Relaxed point defects in Sn2Ge9Si4 (C2221)

Each is one defect in a periodic cell, named by the atoms that it adds and removes. Nearby atoms may have rearranged, and its site needn't be the most stable one. Unless it was free, the lattice is the bulk crystal's, which may come from another functional.

One interstitial Ge atom (Ge73Si32Sn16, charge -3, atomic moments summing to 0.4 μB), loosely relaxed in r2SCAN+rVV10:
121
Lattice="11.2701 0 0 5.635 0 11.2228 2.8175 -22.3755 5.6114" pbc="T T T"
Sn 10.194 -1.372 0.457
Ge 2.888 -2.832 1.238
Ge 11.226 -5.555 1.404
Ge 8.253 -2.708 1.571
Ge 5.912 -1.413 1.704
Sn 12.324 -1.39 2.39
Ge 4.212 -9.773 2.802
Ge 9.843 -9.777 2.797
Ge 12.643 -7.055 2.76
Ge 7.021 -7.045 2.784
Si 4.185 -4.205 2.755
Si 9.785 -4.178 2.836
Ge 5.656 -2.732 3.969
Sn 8.128 -1.303 3.988
Ge 2.821 -5.649 4.142
Si 5.628 -13.991 4.207
Si 11.27 -13.998 4.2
Ge 2.813 -11.215 4.199
Ge 8.447 -11.221 4.196
Si 5.631 -8.41 4.197
Si 11.252 -8.405 4.187
Ge 8.431 -5.618 4.189
Ge 11.259 -2.867 4.258
Sn 7.459 -21.251 5.371
Si 12.698 -4.292 5.542
Si 7.063 -4.122 5.471
Si 4.291 -18.179 5.645
Ge 7.061 -15.359 5.589
Ge 12.704 -15.363 5.585
Ge 4.234 -12.624 5.619
Ge 9.869 -12.631 5.611
Ge 7.047 -9.777 5.592
Ge 12.684 -9.76 5.587
Ge 4.241 -7.028 5.596
Ge 9.847 -7.041 5.592
Si 9.906 -18.152 5.669
Sn 4.572 -1.391 5.907
Sn 10.479 -1.318 6.257
Ge 14.088 -19.505 7.015
Ge 5.637 -16.742 7.014
Ge 11.275 -16.729 7.017
Si 8.448 -13.99 7.007
Si 14.091 -13.995 7.008
Ge 5.628 -11.177 7.011
Ge 11.272 -11.183 6.998
Si 8.445 -8.407 6.994
Si 14.08 -8.383 6.993
Ge 11.242 -5.582 6.991
Ge 5.654 -5.524 6.958
Ge 14.102 -2.978 6.979
Ge 8.473 -2.827 7.009
Ge 8.508 -19.54 7.055
Sn 6.559 -1.344 7.949
Sn 12.496 -1.385 8.24
Si 7.018 -18.169 8.363
Si 12.616 -18.177 8.387
Ge 9.834 -15.357 8.432
Ge 15.476 -15.364 8.437
Ge 7.029 -12.629 8.401
Ge 12.666 -12.63 8.399
Ge 9.846 -9.776 8.405
Ge 15.481 -9.751 8.411
Ge 7.024 -7.027 8.367
Ge 12.643 -7.049 8.39
Si 15.45 -4.3 8.453
Si 9.869 -4.224 8.464
Sn 9.414 -21.36 8.74
Sn 15.087 -21.089 8.826
Ge 11.171 -19.582 9.741
Ge 5.633 -19.514 9.815
Ge 8.456 -16.86 9.819
Ge 14.08 -16.864 9.812
Si 5.634 -13.995 9.813
Si 11.268 -13.996 9.814
Ge 8.446 -11.213 9.808
Ge 14.087 -11.21 9.805
Si 5.624 -8.379 9.804
Si 11.255 -8.415 9.803
Ge 8.447 -5.637 9.795
Ge 14.029 -5.643 9.838
Ge 5.577 -2.904 9.812
Ge 11.193 -2.826 9.958
Sn 9.027 -1.36 10.327
Sn 7.454 -21.08 10.79
Sn 13.031 -21.103 10.801
Ge 7.067 -15.363 11.194
Ge 12.695 -15.368 11.197
Ge 9.867 -12.631 11.221
Ge 15.505 -12.627 11.22
Ge 7.039 -9.764 11.195
Ge 12.674 -9.778 11.202
Ge 9.864 -7.045 11.213
Ge 15.487 -7.042 11.23
Si 7.039 -4.263 11.18
Si 9.923 -18.173 11.258
Si 15.531 -18.165 11.274
Si 12.695 -4.181 11.258
Ge 8.476 -19.522 12.624
Ge 14.06 -19.521 12.609
Ge 11.265 -16.74 12.627
Ge 16.901 -16.734 12.619
Si 8.452 -13.994 12.618
Si 14.086 -13.996 12.612
Ge 11.262 -11.192 12.618
Ge 16.903 -11.187 12.614
Si 8.446 -8.41 12.608
Si 14.072 -8.411 12.612
Ge 11.261 -5.578 12.61
Si 12.63 -18.166 13.991
Si 18.274 -18.165 13.966
Ge 9.839 -15.357 14.048
Ge 15.47 -15.36 14.043
Ge 7.034 -12.631 14.01
Ge 12.665 -12.637 14.01
Sn 9.512 -21.069 14.452
Sn 15.038 -21.047 14.5
Ge 16.905 -19.506 15.434
Ge 8.459 -16.863 15.425
Ge 14.086 -16.856 15.429
Ge 11.373 -19.561 15.504
Sn 18.723 -21.081 16.422

One interstitial Si atom (Ge72Si33Sn16, charge +2), relaxed in r2SCAN+rVV10:
121
Lattice="11.2701 0 0 5.635 0 11.2228 2.8175 -22.3755 5.6114" pbc="T T T"
Sn 4.618 -1.38 0.39
Ge 2.804 -2.927 1.364
Ge 8.434 -2.927 1.385
Sn 12.28 -1.357 2.352
Sn 6.646 -1.349 2.393
Ge 4.204 -9.794 2.796
Ge 9.837 -9.787 2.794
Ge 7.006 -7.075 2.765
Ge 12.64 -7.07 2.77
Si 4.154 -4.295 2.827
Si 9.811 -4.281 2.827
Si 5.627 -13.99 4.2
Si 11.262 -13.992 4.2
Ge 2.809 -11.227 4.196
Ge 8.445 -11.225 4.196
Si 5.624 -8.436 4.188
Si 11.257 -8.432 4.188
Ge 2.804 -5.705 4.196
Ge 8.444 -5.704 4.176
Ge 5.641 -2.963 4.158
Ge 11.269 -2.919 4.162
Si 7.072 -4.3 5.545
Si 12.716 -4.263 5.544
Ge 7.063 -15.345 5.584
Ge 12.697 -15.344 5.584
Ge 4.231 -12.626 5.611
Ge 9.864 -12.629 5.61
Ge 7.049 -9.783 5.587
Ge 12.678 -9.787 5.586
Ge 4.24 -7.078 5.608
Ge 9.879 -7.062 5.606
Si 4.273 -18.126 5.657
Si 9.883 -18.142 5.681
Sn 10.21 -1.36 5.932
Sn 4.621 -1.385 5.987
Ge 8.452 -19.509 7.035
Ge 5.637 -16.703 7.019
Ge 11.261 -16.705 7.007
Si 8.445 -13.984 7.008
Si 14.082 -13.982 7.005
Ge 5.631 -11.185 7.002
Ge 11.262 -11.187 7.003
Si 8.445 -8.414 6.995
Si 14.078 -8.428 6.996
Ge 5.615 -5.587 6.993
Ge 11.269 -5.578 6.995
Ge 8.473 -2.961 6.975
Si 14.083 -2.934 6.976
Ge 14.123 -19.443 7.071
Sn 6.71 -1.365 7.989
Sn 12.232 -1.418 7.977
Si 6.992 -18.142 8.363
Si 12.616 -18.119 8.376
Ge 9.82 -15.35 8.435
Ge 15.464 -15.341 8.433
Ge 7.023 -12.627 8.4
Ge 12.657 -12.631 8.397
Ge 9.838 -9.782 8.407
Ge 15.475 -9.788 8.412
Ge 7.004 -7.071 8.379
Ge 12.648 -7.072 8.378
Si 15.42 -4.264 8.413
Si 9.817 -4.297 8.455
Ge 14.928 -0.113 8.532
Sn 9.469 -21.073 8.842
Sn 15.104 -21.085 8.821
Ge 5.622 -19.493 9.812
Ge 11.261 -19.492 9.821
Ge 8.445 -16.845 9.821
Ge 14.083 -16.825 9.82
Si 5.629 -13.988 9.815
Si 11.261 -13.993 9.809
Ge 8.448 -11.222 9.807
Ge 14.08 -11.228 9.807
Si 5.626 -8.434 9.804
Si 11.262 -8.431 9.8
Ge 8.438 -5.708 9.8
Ge 14.079 -5.696 9.791
Ge 5.641 -2.941 9.763
Ge 11.261 -2.949 9.821
Sn 7.418 -21.053 10.831
Sn 13.066 -21.06 10.801
Ge 7.061 -15.35 11.195
Ge 12.694 -15.344 11.198
Ge 9.865 -12.63 11.22
Ge 15.501 -12.629 11.226
Ge 7.046 -9.786 11.2
Ge 12.681 -9.787 11.196
Ge 9.871 -7.077 11.221
Ge 15.51 -7.068 11.214
Si 7.075 -4.292 11.153
Si 12.716 -4.296 11.163
Si 9.905 -18.139 11.275
Si 15.538 -18.134 11.263
Sn 15.848 -1.379 11.548
Ge 8.468 -19.499 12.636
Ge 14.083 -19.49 12.596
Ge 11.268 -16.712 12.624
Ge 16.906 -16.72 12.621
Si 8.447 -13.987 12.614
Si 14.083 -13.988 12.62
Ge 11.266 -11.191 12.609
Ge 16.901 -11.189 12.614
Si 8.444 -8.425 12.613
Si 14.079 -8.421 12.601
Ge 11.255 -5.59 12.602
Ge 16.891 -5.586 12.603
Si 12.642 -18.14 13.968
Si 18.276 -18.145 13.974
Ge 15.47 -15.354 14.042
Ge 9.832 -15.347 14.043
Ge 12.661 -12.63 14.01
Ge 18.295 -12.633 14.009
Sn 9.522 -21.077 14.424
Sn 15.061 -21.064 14.42
Ge 16.916 -19.492 15.447
Ge 8.447 -16.833 15.428
Ge 14.087 -16.84 15.43
Ge 11.302 -19.483 15.453
Sn 13.059 -21.082 16.468
Sn 18.776 -21.024 16.468

One interstitial Si atom (Ge72Si33Sn16, charge -2), relaxed in r2SCAN+rVV10:
121
Lattice="11.2701 0 0 5.635 0 11.2228 2.8175 -22.3755 5.6114" pbc="T T T"
Sn 4.618 -1.287 0.452
Ge 5.595 -5.53 1.416
Ge 11.269 -5.535 1.397
Ge 8.405 -2.943 1.402
Ge 2.743 -2.81 1.421
Sn 12.021 -1.335 2.247
Sn 6.659 -1.352 2.487
Ge 4.217 -9.773 2.826
Ge 9.847 -9.743 2.816
Ge 6.999 -7.019 2.806
Ge 12.664 -7.024 2.788
Si 9.782 -4.275 2.848
Si 4.169 -4.168 2.863
Si 5.637 -14.001 4.238
Si 11.286 -13.983 4.236
Ge 2.819 -11.205 4.232
Ge 8.461 -11.192 4.22
Si 5.631 -8.408 4.216
Si 11.265 -8.381 4.212
Ge 2.826 -5.635 4.2
Ge 8.409 -5.631 4.244
Ge 11.249 -2.918 4.158
Ge 2.859 -16.875 4.267
Ge 5.532 -2.796 4.333
Ge 7.05 -15.364 5.647
Ge 12.715 -15.364 5.61
Ge 4.243 -12.622 5.639
Ge 9.88 -12.604 5.63
Ge 7.06 -9.758 5.62
Ge 12.687 -9.749 5.612
Ge 4.243 -7.033 5.619
Ge 9.874 -7.017 5.637
Si 7.027 -4.188 5.596
Si 12.724 -4.219 5.552
Si 4.32 -18.206 5.684
Si 9.84 -18.093 5.651
Sn 4.247 -0.971 5.748
Sn 10.257 -1.393 6.01
Sn 12.323 -21.032 6.055
Ge 8.409 -19.494 7.006
Ge 11.306 -16.755 7.04
Si 8.472 -13.973 7.023
Si 14.113 -14.001 7.039
Ge 5.654 -11.183 7.035
Ge 11.287 -11.172 7.032
Si 8.463 -8.391 7.031
Si 14.097 -8.391 7.018
Ge 5.63 -5.561 7.01
Ge 11.285 -5.537 7.014
Ge 14.13 -2.827 6.95
Ge 14.177 -19.523 7.144
Ge 5.676 -16.803 7.099
Ge 8.418 -2.868 7.058
Sn 10.242 -21.037 8.049
Sn 12.286 -1.366 8.041
Ge 9.927 -15.285 8.422
Ge 7.061 -12.622 8.44
Ge 12.714 -12.601 8.424
Ge 4.237 -9.754 8.428
Ge 9.87 -9.754 8.442
Ge 7.029 -7.029 8.411
Ge 12.684 -7.017 8.401
Si 15.484 -4.186 8.401
Si 7.107 -18.135 8.521
Si 12.725 -18.119 8.457
Ge 4.253 -15.356 8.468
Si 9.818 -4.25 8.457
Sn 7.506 -1.029 8.707
Sn 15.065 -21.165 8.988
Sn 6.552 -21.769 9.057
Ge 5.726 -2.785 9.631
Ge 11.272 -19.471 9.832
Ge 8.552 -16.729 9.806
Si 11.335 -13.964 9.837
Ge 8.482 -11.206 9.841
Ge 14.114 -11.183 9.835
Si 5.645 -8.395 9.827
Si 11.281 -8.375 9.833
Ge 8.43 -5.628 9.837
Ge 14.115 -5.606 9.799
Ge 14.18 -16.838 9.889
Si 5.665 -13.989 9.858
Ge 11.223 -2.891 9.853
Ge 6.227 -19.486 10.351
Sn 12.985 -21.068 10.927
Si 9.867 -18.144 11.243
Ge 7.09 -15.366 11.248
Ge 12.733 -15.362 11.237
Ge 15.518 -12.613 11.247
Ge 7.061 -9.769 11.225
Ge 12.693 -9.752 11.231
Ge 9.86 -7.028 11.25
Ge 15.52 -7.016 11.23
Si 12.686 -4.265 11.174
Si 7.035 -4.175 11.158
Si 15.638 -18.207 11.326
Ge 9.902 -12.629 11.254
Sn 15.717 -1.401 11.4
Si 9.14 -21.87 12.063
Ge 8.124 -19.563 12.151
Ge 11.269 -16.754 12.623
Si 14.112 -13.982 12.648
Ge 11.288 -11.179 12.649
Ge 16.912 -11.169 12.645
Si 8.452 -8.402 12.636
Si 14.082 -8.364 12.631
Ge 14.107 -19.49 12.663
Ge 16.974 -16.78 12.717
Si 8.472 -13.986 12.656
Si 7.112 -18.274 14.043
Si 12.626 -18.146 14.002
Ge 18.315 -12.619 14.04
Ge 9.853 -15.376 14.069
Ge 15.508 -15.346 14.067
Ge 12.685 -12.631 14.051
Sn 15.068 -21.061 14.488
Sn 8.823 -20.96 14.68
Ge 11.075 -19.548 15.236
Ge 14.061 -16.79 15.432
Ge 16.876 -19.486 15.492
Sn 12.932 -21.008 16.384

One interstitial Si atom (Ge72Si33Sn16, charge -4), loosely relaxed in r2SCAN+rVV10:
121
Lattice="11.2701 0 0 5.635 0 11.2228 2.8175 -22.3755 5.6114" pbc="T T T"
Sn 4.681 -1.27 0.588
Ge 11.25 -5.571 1.481
Ge 5.578 -5.517 1.457
Ge 8.302 -2.93 1.516
Ge 2.745 -2.807 1.451
Sn 11.983 -1.368 2.265
Sn 6.696 -1.217 2.675
Ge 4.211 -9.77 2.832
Ge 9.847 -9.733 2.82
Ge 6.989 -6.999 2.84
Ge 12.654 -7.043 2.843
Si 9.763 -4.271 2.889
Si 4.16 -4.157 2.921
Si 5.632 -14.005 4.215
Si 11.272 -13.995 4.224
Ge 2.804 -11.2 4.235
Ge 8.451 -11.183 4.208
Si 5.615 -8.4 4.231
Ge 2.807 -5.629 4.241
Ge 11.191 -2.895 4.223
Si 11.249 -8.384 4.254
Ge 8.38 -5.597 4.3
Ge 5.514 -2.788 4.392
Sn 12.971 -21.087 5.323
Si 4.305 -18.203 5.645
Si 9.855 -18.131 5.632
Ge 7.07 -15.36 5.602
Ge 12.721 -15.38 5.577
Ge 4.236 -12.627 5.627
Ge 9.876 -12.595 5.609
Ge 7.052 -9.752 5.625
Ge 12.672 -9.756 5.639
Ge 4.226 -7.034 5.646
Si 12.7 -4.199 5.581
Ge 9.86 -6.998 5.671
Si 7.009 -4.15 5.679
Sn 4.23 -0.924 5.78
Sn 10.147 -1.365 6.065
Ge 5.693 -16.802 7.024
Ge 11.304 -16.764 6.998
Si 8.469 -13.961 6.991
Si 14.108 -14.013 7.02
Ge 5.638 -11.179 7.03
Ge 11.271 -11.18 7.046
Si 14.077 -8.387 7.043
Ge 5.607 -5.564 7.039
Ge 14.098 -2.794 6.986
Ge 8.505 -19.549 7.07
Ge 14.174 -19.537 7.09
Si 8.445 -8.38 7.05
Ge 11.275 -5.516 7.056
Ge 8.297 -2.785 7.218
Sn 10.612 -21.052 7.723
Sn 12.214 -1.372 8.069
Si 12.673 -18.166 8.418
Ge 4.253 -15.381 8.427
Ge 9.94 -15.264 8.37
Ge 7.052 -12.621 8.42
Ge 12.714 -12.61 8.422
Ge 15.496 -9.749 8.439
Ge 7.016 -7.02 8.444
Ge 12.673 -7.002 8.433
Si 15.466 -4.177 8.42
Si 7.132 -18.101 8.455
Ge 9.857 -9.748 8.455
Si 9.795 -4.215 8.483
Sn 15.091 -21.184 8.926
Sn 6.61 -21.692 9.056
Sn 7.834 -1.411 9.435
Ge 8.545 -16.675 9.746
Ge 11.182 -19.538 9.775
Ge 14.138 -16.854 9.824
Si 5.646 -13.989 9.825
Si 11.323 -13.965 9.827
Ge 8.459 -11.201 9.842
Ge 14.099 -11.176 9.839
Si 5.628 -8.389 9.848
Ge 14.103 -5.584 9.833
Ge 5.686 -2.895 9.779
Si 11.266 -8.365 9.854
Ge 8.429 -5.621 9.866
Ge 11.201 -2.88 9.923
Ge 6.201 -19.351 10.296
Sn 12.994 -21.058 10.864
Si 9.821 -18.116 11.168
Ge 12.712 -15.382 11.207
Ge 7.079 -15.346 11.21
Ge 9.886 -12.628 11.242
Ge 15.503 -12.621 11.234
Ge 7.044 -9.765 11.239
Ge 12.683 -9.74 11.244
Si 12.675 -4.256 11.221
Si 7.019 -4.247 11.249
Si 15.587 -18.168 11.283
Ge 9.85 -7.019 11.282
Ge 15.507 -7.006 11.256
Sn 15.644 -1.463 11.469
Si 9.043 -21.617 11.879
Ge 7.995 -19.429 12.064
Ge 14.098 -19.503 12.633
Ge 11.241 -16.78 12.582
Si 8.459 -13.985 12.642
Si 14.084 -13.99 12.625
Ge 11.273 -11.178 12.643
Ge 16.896 -11.179 12.644
Ge 16.927 -16.731 12.658
Si 8.434 -8.4 12.658
Si 14.068 -8.349 12.654
Si 7.048 -18.216 13.949
Si 12.605 -18.171 13.968
Ge 9.851 -15.381 14.038
Ge 15.478 -15.341 14.047
Ge 12.673 -12.628 14.035
Ge 18.305 -12.623 14.04
Sn 9.331 -21.388 14.44
Sn 15.077 -21.067 14.465
Ge 11.119 -19.588 15.273
Ge 16.9 -19.485 15.426
Ge 8.477 -16.893 15.424
Ge 14.063 -16.83 15.402
Sn 13.006 -20.999 16.428

One interstitial Si atom (Ge72Si33Sn16, charge +1, atomic moments summing to 0.5 μB), loosely relaxed in r2SCAN+rVV10:
121
Lattice="11.2701 0 0 5.635 0 11.2228 2.8175 -22.3755 5.6114" pbc="T T T"
Sn 4.608 -1.37 0.402
Sn 10.222 -1.362 0.358
Ge 2.806 -2.931 1.386
Ge 8.442 -2.925 1.393
Sn 6.651 -1.35 2.397
Sn 12.279 -1.36 2.363
Ge 4.209 -9.79 2.8
Ge 9.842 -9.789 2.797
Ge 7.014 -7.075 2.772
Ge 12.643 -7.068 2.77
Si 4.169 -4.294 2.831
Si 9.819 -4.273 2.836
Si 5.628 -13.991 4.199
Si 11.264 -13.992 4.199
Ge 2.81 -11.226 4.196
Ge 8.447 -11.225 4.198
Si 5.628 -8.433 4.194
Si 11.26 -8.43 4.19
Ge 2.808 -5.702 4.195
Ge 8.449 -5.697 4.183
Ge 5.636 -2.952 4.175
Ge 11.281 -2.914 4.176
Si 7.073 -4.295 5.55
Si 12.729 -4.259 5.549
Ge 7.063 -15.346 5.582
Ge 12.7 -15.348 5.58
Ge 4.233 -12.626 5.61
Ge 9.868 -12.629 5.611
Ge 7.052 -9.782 5.59
Ge 12.681 -9.785 5.587
Ge 4.24 -7.073 5.611
Ge 9.883 -7.059 5.611
Si 4.275 -18.138 5.651
Si 9.885 -18.127 5.675
Sn 10.198 -1.357 5.937
Sn 4.606 -1.367 5.987
Ge 8.452 -19.506 7.008
Ge 5.636 -16.711 7.011
Ge 11.267 -16.704 7.011
Si 8.448 -13.986 7.005
Si 14.083 -13.984 7.002
Ge 5.633 -11.185 7.002
Ge 11.264 -11.185 7.003
Si 8.446 -8.41 6.998
Si 14.082 -8.426 6.998
Ge 5.609 -5.576 6.997
Ge 11.277 -5.575 6.996
Ge 8.461 -2.95 6.984
Si 14.064 -2.919 6.993
Ge 14.117 -19.465 7.051
Sn 6.686 -1.367 7.994
Sn 12.201 -1.437 7.982
Si 6.997 -18.149 8.354
Si 12.628 -18.126 8.368
Ge 9.824 -15.349 8.436
Ge 15.468 -15.343 8.429
Ge 7.027 -12.628 8.398
Ge 12.658 -12.632 8.396
Ge 9.841 -9.779 8.41
Ge 15.477 -9.788 8.413
Ge 7.003 -7.064 8.381
Ge 12.652 -7.07 8.381
Si 15.418 -4.246 8.424
Si 9.815 -4.295 8.454
Ge 14.821 -0.185 8.515
Sn 9.481 -21.061 8.805
Sn 15.115 -21.085 8.819
Ge 5.634 -19.497 9.813
Ge 11.265 -19.489 9.811
Ge 8.448 -16.851 9.815
Ge 14.086 -16.827 9.815
Si 5.634 -13.991 9.811
Si 11.262 -13.991 9.811
Ge 8.45 -11.222 9.808
Ge 14.082 -11.23 9.806
Si 5.628 -8.432 9.805
Si 11.266 -8.43 9.802
Ge 8.438 -5.704 9.803
Ge 14.083 -5.691 9.794
Ge 11.25 -2.956 9.84
Ge 5.628 -2.923 9.79
Sn 7.447 -21.064 10.792
Sn 13.067 -21.059 10.79
Ge 7.065 -15.355 11.192
Ge 12.696 -15.348 11.196
Ge 9.869 -12.628 11.223
Ge 15.504 -12.632 11.222
Ge 7.051 -9.785 11.201
Ge 12.686 -9.787 11.197
Ge 9.875 -7.074 11.221
Ge 15.513 -7.066 11.218
Si 7.076 -4.283 11.156
Si 12.723 -4.295 11.172
Si 9.9 -18.149 11.275
Si 15.544 -18.134 11.258
Ge 8.455 -19.52 12.625
Ge 14.083 -19.486 12.589
Ge 11.268 -16.72 12.62
Ge 16.908 -16.721 12.621
Si 8.449 -13.99 12.613
Si 14.084 -13.988 12.616
Ge 11.269 -11.188 12.613
Ge 16.904 -11.19 12.612
Si 8.448 -8.422 12.614
Si 14.083 -8.422 12.605
Ge 11.262 -5.593 12.609
Ge 16.894 -5.58 12.606
Si 18.271 -18.157 13.968
Si 12.642 -18.144 13.968
Ge 9.834 -15.352 14.041
Ge 15.472 -15.351 14.039
Ge 12.663 -12.632 14.01
Ge 18.298 -12.634 14.008
Sn 9.49 -21.076 14.438
Sn 15.075 -21.053 14.404
Ge 11.289 -19.498 15.434
Ge 16.893 -19.48 15.445
Ge 8.446 -16.844 15.422
Ge 14.086 -16.835 15.423
Sn 13.065 -21.085 16.439
Sn 18.736 -21.033 16.463

One interstitial Si atom (Ge72Si33Sn16, charge -3, atomic moments summing to 0.5 μB), loosely relaxed in r2SCAN+rVV10:
121
Lattice="11.2701 0 0 5.635 0 11.2228 2.8175 -22.3755 5.6114" pbc="T T T"
Sn 4.609 -1.274 0.509
Ge 5.58 -5.532 1.446
Ge 11.25 -5.577 1.47
Ge 8.311 -2.943 1.498
Ge 2.733 -2.825 1.458
Sn 12.001 -1.365 2.291
Sn 6.645 -1.248 2.588
Ge 4.208 -9.773 2.834
Ge 9.844 -9.741 2.821
Ge 6.991 -7.011 2.833
Ge 12.658 -7.046 2.838
Si 9.761 -4.277 2.887
Si 4.174 -4.159 2.907
Si 5.635 -13.998 4.216
Si 11.278 -13.983 4.223
Ge 2.806 -11.205 4.234
Ge 8.453 -11.187 4.213
Si 5.617 -8.406 4.227
Si 11.252 -8.394 4.244
Ge 2.816 -5.629 4.227
Ge 11.199 -2.911 4.224
Ge 8.385 -5.616 4.291
Ge 5.516 -2.774 4.383
Sn 12.743 -21.066 5.594
Si 9.857 -18.108 5.623
Ge 7.064 -15.353 5.612
Ge 12.721 -15.365 5.585
Ge 4.241 -12.623 5.628
Ge 9.881 -12.595 5.616
Ge 7.055 -9.753 5.622
Ge 12.679 -9.758 5.632
Ge 4.231 -7.036 5.638
Si 12.709 -4.213 5.583
Si 4.319 -18.201 5.65
Ge 9.863 -7.014 5.661
Si 7.011 -4.159 5.652
Sn 4.241 -0.925 5.785
Sn 10.175 -1.359 6.057
Ge 8.489 -19.518 7.035
Ge 5.687 -16.791 7.043
Ge 11.308 -16.754 7.008
Si 8.471 -13.959 6.998
Si 14.111 -14.001 7.024
Ge 5.646 -11.179 7.027
Ge 11.277 -11.175 7.042
Si 8.45 -8.389 7.046
Si 14.087 -8.394 7.036
Ge 5.617 -5.564 7.029
Ge 11.278 -5.538 7.044
Ge 14.117 -2.805 6.97
Ge 14.203 -19.513 7.123
Ge 8.351 -2.823 7.169
Sn 10.516 -21.037 7.78
Sn 12.241 -1.375 8.061
Si 12.7 -18.139 8.426
Ge 4.257 -15.362 8.438
Ge 9.931 -15.269 8.384
Ge 7.057 -12.615 8.422
Ge 12.712 -12.604 8.421
Ge 15.504 -9.753 8.435
Ge 7.019 -7.028 8.433
Ge 12.678 -7.018 8.424
Si 15.467 -4.192 8.412
Si 7.124 -18.111 8.464
Ge 9.861 -9.753 8.451
Si 9.811 -4.243 8.474
Sn 15.096 -21.179 8.952
Sn 6.595 -21.715 9.068
Sn 7.73 -1.327 9.243
Ge 11.222 -19.511 9.767
Ge 14.154 -16.835 9.841
Ge 8.55 -16.699 9.761
Si 5.658 -13.981 9.832
Si 11.324 -13.96 9.825
Ge 8.467 -11.201 9.843
Ge 14.105 -11.178 9.836
Si 5.633 -8.393 9.844
Si 11.272 -8.376 9.848
Ge 14.101 -5.599 9.826
Ge 5.694 -2.903 9.761
Ge 8.431 -5.635 9.859
Ge 11.203 -2.89 9.902
Ge 6.214 -19.39 10.306
Sn 12.994 -21.048 10.872
Si 9.843 -18.134 11.182
Ge 7.085 -15.351 11.215
Ge 12.719 -15.366 11.213
Ge 9.892 -12.625 11.245
Ge 15.511 -12.615 11.234
Ge 7.049 -9.768 11.236
Ge 12.685 -9.749 11.24
Si 7.025 -4.255 11.243
Si 12.671 -4.265 11.21
Si 15.608 -18.17 11.284
Ge 9.854 -7.034 11.273
Ge 15.507 -7.017 11.252
Sn 15.674 -1.487 11.474
Si 9.082 -21.684 11.958
Ge 8.036 -19.469 12.087
Ge 14.107 -19.49 12.632
Ge 11.253 -16.771 12.587
Si 8.464 -13.984 12.64
Si 14.09 -13.974 12.628
Ge 11.273 -11.174 12.646
Ge 16.899 -11.173 12.643
Si 14.068 -8.362 12.649
Ge 16.937 -16.734 12.672
Si 8.437 -8.404 12.654
Si 7.08 -18.212 13.958
Si 12.613 -18.164 13.973
Ge 9.854 -15.376 14.042
Ge 15.486 -15.327 14.045
Ge 12.674 -12.621 14.036
Ge 18.309 -12.62 14.032
Sn 9.133 -21.246 14.536
Sn 15.075 -21.058 14.466
Ge 11.105 -19.576 15.255
Ge 16.895 -19.46 15.416
Ge 8.487 -16.879 15.445
Ge 14.064 -16.806 15.401
Sn 12.986 -20.994 16.413
